Relaxed structures: P4/nmm LaCuOSe(100) on R-3m CuCrO2(1-102)

2 cells of LaCuOSe(100) on 4 of CuCrO2(1-102), with [001] along [13-41]; the film is strained by +4.1% and −3.8% in the plane and +0.4% along its normal. The learned potential PET-MAD placed the film on the substrate, for up to three pairs of terminations. DFT then relaxed up to 6 Å on each side of the interface, with the rest of the substrate held and the rest of the film rigid, and the same atoms of each slab alone.

The interface (32 Cr, 50 Cu, 18 La, 82 O and 18 Se atoms), relaxed in r2SCAN+rVV10:
200
Lattice="5.9385 5.962 0 -5.9385 5.962 0 0 0 50.4" pbc="T T F"
O -2.967 3.904 6.971
O 0.002 3.904 6.971
O 2.971 3.904 6.971
O 0.002 9.866 6.971
Cu -2.968 5.671 7.541
Cu 0.001 5.671 7.541
Cu 2.971 5.671 7.541
Cu 0.001 11.633 7.541
Cr -1.483 2.896 7.56
Cr 1.486 2.896 7.56
Cr -1.483 8.858 7.56
Cr 1.486 8.858 7.56
O -0.001 1.534 7.935
O -2.97 7.496 7.935
O -0.001 7.496 7.935
O 2.968 7.496 7.935
O -1.484 3.154 9.477
O 1.485 3.154 9.477
O -1.484 9.116 9.477
O 1.485 9.116 9.477
Cr -0.001 1.928 9.918
Cr -2.97 7.89 9.918
Cr -0.001 7.89 9.918
Cr 2.968 7.89 9.918
Cu -4.453 4.929 9.97
Cu -1.483 4.929 9.97
Cu 1.486 4.929 9.97
Cu 4.455 4.929 9.97
O -4.455 6.702 10.451
O -1.486 6.702 10.451
O 1.484 6.702 10.451
O 4.453 6.702 10.451
O 0 2.414 11.862
O -2.969 8.376 11.862
O 0 8.376 11.862
O 2.969 8.376 11.862
Cu -2.969 4.18 12.377
Cu 0 4.18 12.377
Cu 2.969 4.18 12.377
Cr -4.454 7.161 12.377
Cr -1.485 7.161 12.377
Cr 1.485 7.161 12.377
Cr 4.454 7.161 12.377
Cu 0 10.142 12.377
O -2.969 5.946 12.891
O 0 5.946 12.891
O 2.969 5.946 12.891
O 0 11.908 12.891
O -1.485 1.718 14.294
O 1.485 1.718 14.294
O -1.485 7.68 14.294
O 1.485 7.679 14.294
Cr 0 0.502 14.808
Cu -1.485 3.484 14.808
Cu 1.485 3.483 14.808
Cr -2.969 6.465 14.808
Cr 0 6.465 14.808
Cr 2.969 6.465 14.808
Cu -1.485 9.445 14.808
Cu 1.485 9.445 14.808
O -4.454 5.25 15.323
O -1.485 5.25 15.323
O 1.485 5.25 15.323
O 4.454 5.25 15.323
O 0 1.021 16.725
O -2.969 6.983 16.725
O 0 6.983 16.725
O 2.969 6.983 16.725
Cu 0 2.787 17.24
Cr -4.454 5.768 17.24
Cr -1.485 5.768 17.24
Cr 1.485 5.768 17.24
Cr 4.454 5.768 17.24
Cu -2.969 8.749 17.24
Cu 0 8.749 17.24
Cu 2.969 8.749 17.24
O -2.969 4.553 17.755
O 0 4.553 17.755
O 2.969 4.553 17.755
O 0 10.515 17.755
O -4.454 6.286 19.157
O -1.485 6.286 19.157
O 1.485 6.286 19.157
O 4.454 6.286 19.157
Cu -1.485 2.09 19.672
Cu 1.485 2.09 19.672
Cr -2.969 5.071 19.672
Cr 0 5.071 19.672
Cr 2.969 5.071 19.672
Cu -1.485 8.052 19.672
Cu 1.485 8.052 19.672
Cr 0 11.033 19.672
O -1.492 3.861 20.151
O 1.497 3.861 20.192
O -1.492 9.816 20.206
O 1.483 9.817 20.169
O 2.972 5.547 21.61
O -2.991 5.568 21.593
O 0.008 5.564 21.584
O -0.021 11.483 21.601
Cu 0.008 1.327 22.013
Cr -1.496 4.363 22.053
Cr 1.5 4.351 22.12
Cu -2.988 7.33 22.136
Cu 0.001 7.324 22.089
Cu 2.961 7.308 22.093
Cr 1.463 10.29 22.097
Cr -1.507 10.283 22.165
O 0.007 3.113 22.394
O -2.957 3.127 22.533
O -0.027 9.08 22.612
O 2.938 3.129 22.689
O -1.46 4.747 23.996
O -4.473 4.771 24.008
O 1.433 4.737 24.128
O 4.418 4.753 24.128
Cu -1.384 6.568 24.234
Cr -0.042 3.349 24.25
Cr -3.005 3.465 24.429
Cu -4.572 6.548 24.43
Cu 1.454 6.556 24.374
Cu 4.444 6.531 24.579
Cr 0.001 9.466 24.566
Cr 2.939 3.527 24.688
O -1.467 2.377 24.847
O 1.489 8.296 24.807
O 1.394 2.303 25.04
O -1.514 8.246 24.983
O 2.832 3.739 26.763
La -2.491 7.332 27.002
Se 0.471 10.234 27.014
La 0.567 4.396 27.057
O -0.334 6.445 27.109
Se 3.224 7.071 27.187
Cu -0.402 0.496 27.383
Cu -3.266 3.414 27.513
Se 0.873 1.765 29.021
La 3.646 4.499 28.996
O 1.317 5.09 29.047
La 0.617 7.439 28.99
O -1.685 8.17 28.996
Se -2.107 4.711 29.117
Cu -1.65 2.092 29.159
Cu -4.603 5.241 29.209
Cu -0.189 0.676 31.036
Cu -3.146 3.611 31.059
O 2.793 3.654 31.081
La 0.464 4.294 31.108
O -0.188 6.636 31.077
Se 3.267 7.097 31.139
La -2.503 7.308 31.088
Se 0.295 10.106 31.09
Se 0.812 1.659 33.117
Cu -1.664 2.165 33.116
La 3.623 4.496 33.119
Se -2.158 4.64 33.117
Cu -4.633 5.146 33.116
O 1.311 5.149 33.118
La 0.654 7.477 33.119
O -1.658 8.13 33.118
Cu -0.192 0.663 35.145
Cu -3.162 3.644 35.145
O 2.778 3.64 35.147
La 0.463 4.295 35.146
O -0.191 6.621 35.147
Se 3.273 7.129 35.146
La -2.506 7.276 35.146
Se 0.304 10.11 35.146
Se 0.812 1.659 37.173
Cu -1.664 2.165 37.173
La 3.623 4.496 37.175
Se -2.158 4.64 37.173
Cu -4.633 5.146 37.173
O 1.311 5.149 37.175
La 0.654 7.477 37.175
O -1.658 8.13 37.175
Cu -0.266 0.574 39.13
Cu -3.236 3.555 39.13
O 2.791 3.655 39.238
La 0.471 4.316 39.165
O -0.179 6.636 39.238
Se 3.219 7.062 39.171
La -2.498 7.297 39.165
Se 0.25 10.043 39.171
Se 0.796 1.652 41.069
Se -2.174 4.633 41.069
Cu -1.813 2.017 41.185
Cu -4.782 4.998 41.185
O 1.28 5.12 41.299
O -1.69 8.101 41.299
La 3.552 4.412 41.39
La 0.582 7.393 41.39
Cu -0.384 0.479 42.801
Cu -3.353 3.46 42.801
La 0.305 4.158 43.081
La -2.664 7.139 43.081
O 2.483 3.345 43.219
O -0.486 6.326 43.219
Se 3.404 7.267 43.414
Se 0.435 10.248 43.414

The strained slab of P4/nmm LaCuOSe(100) alone (18 Cu, 18 La, 18 O and 18 Se atoms), relaxed in r2SCAN+rVV10:
72
Lattice="5.9385 5.962 0 -5.9385 5.962 0 0 0 30.24" pbc="T T F"
Se 3.451 7.311 6.831
Se 0.482 10.292 6.831
O 2.417 3.288 6.984
O -0.552 6.269 6.984
La 0.251 4.1 7.155
La -2.718 7.081 7.155
Cu -0.389 0.468 7.546
Cu -3.359 3.449 7.546
La 3.508 4.374 8.837
La 0.538 7.355 8.837
O 1.239 5.084 8.926
O -1.73 8.065 8.926
Cu -1.875 1.961 9.082
Cu -4.844 4.942 9.082
Se 0.804 1.678 9.217
Se -2.165 4.659 9.217
O 2.769 3.639 11.008
O -0.2 6.62 11.008
Cu -0.283 0.552 11.098
Cu -3.253 3.533 11.098
La 0.444 4.291 11.085
Se 3.194 7.037 11.102
La -2.526 7.272 11.085
Se 0.225 10.018 11.102
Se 0.783 1.632 13.09
Cu -1.693 2.138 13.09
La 3.594 4.469 13.092
Se -2.187 4.613 13.09
Cu -4.662 5.119 13.09
O 1.282 5.123 13.091
La 0.625 7.45 13.092
O -1.688 8.104 13.091
Cu -0.221 0.636 15.118
Cu -3.191 3.617 15.118
O 2.749 3.614 15.12
La 0.434 4.268 15.119
O -0.22 6.595 15.12
Se 3.244 7.102 15.119
La -2.535 7.249 15.119
Se 0.275 10.083 15.119
Se 0.783 1.632 17.147
Cu -1.693 2.138 17.146
La 3.594 4.469 17.149
Se -2.187 4.613 17.147
Cu -4.662 5.119 17.146
O 1.282 5.123 17.148
La 0.625 7.45 17.149
O -1.688 8.104 17.148
Cu -0.295 0.547 19.104
Cu -3.265 3.528 19.104
La 0.442 4.289 19.138
Se 3.19 7.035 19.144
La -2.527 7.27 19.138
Se 0.22 10.016 19.144
O 2.762 3.628 19.212
O -0.208 6.609 19.212
Se 0.767 1.625 21.042
Se -2.203 4.606 21.042
Cu -1.842 1.99 21.159
Cu -4.811 4.971 21.159
O 1.251 5.093 21.272
O -1.719 8.074 21.272
La 3.523 4.385 21.363
La 0.553 7.366 21.363
Cu -0.413 0.452 22.774
Cu -3.382 3.433 22.774
La 0.276 4.131 23.054
La -2.693 7.112 23.054
O 2.454 3.318 23.193
O -0.515 6.299 23.193
Se 3.375 7.24 23.387
Se 0.405 10.221 23.387
